Relaxed structures from a DFT study of the gas-phase oxygen transfer MoCp2 + N2O → MoOCp2 + N2

They can include metastable forms and fragments. Learned potentials proposed many of the starting structures.

A free molecule (10 C, 10 H, 1 Mo and 1 O atoms, singlet), relaxed in ωB97X-D3(BJ):
22
pbc="F F F"
Mo 0.629 0.148 0.132
C -1.552 1.047 -0.14
H -2.381 0.379 -0.364
C -1.086 1.381 1.162
H -1.532 1.077 2.108
C -0.012 2.309 0.998
H 0.585 2.735 1.803
C 0.227 2.474 -0.376
H 1.04 3.051 -0.816
C -0.695 1.655 -1.097
H -0.788 1.595 -2.181
C 0.906 -1.714 -1.24
H 1.403 -1.656 -2.207
C 1.519 -1.968 0.02
H 2.591 -2.022 0.199
C 0.513 -2.002 1.026
H 0.657 -2.199 2.087
C -0.746 -1.87 0.355
H -1.719 -1.838 0.845
C -0.508 -1.696 -1.014
H -1.264 -1.506 -1.776
O 2.213 0.62 0.475

The reactants' complex (10 C, 10 H, 1 Mo, 2 N and 1 O atoms, triplet), relaxed in ωB97X-D3(BJ):
24
pbc="F F F"
Mo -0.185 -0.02 -0.416
C -0.938 2.075 -0.28
H -1.931 2.33 0.089
C 0.265 2.013 0.505
H 0.338 2.194 1.577
C 1.351 1.746 -0.382
H 2.395 1.622 -0.096
C 0.837 1.636 -1.7
H 1.421 1.419 -2.594
C -0.576 1.836 -1.651
H -1.249 1.855 -2.507
C 0.415 -2.19 0.221
H 1.424 -2.461 0.531
C -0.083 -2.243 -1.106
H 0.478 -2.568 -1.982
C -1.433 -1.778 -1.1
H -2.1 -1.74 -1.961
C -1.772 -1.434 0.254
H -2.75 -1.114 0.611
C -0.617 -1.69 1.07
H -0.562 -1.573 2.152
N 2.611 -0.276 2.235
N 1.773 0.023 2.909
O 0.887 0.338 3.622
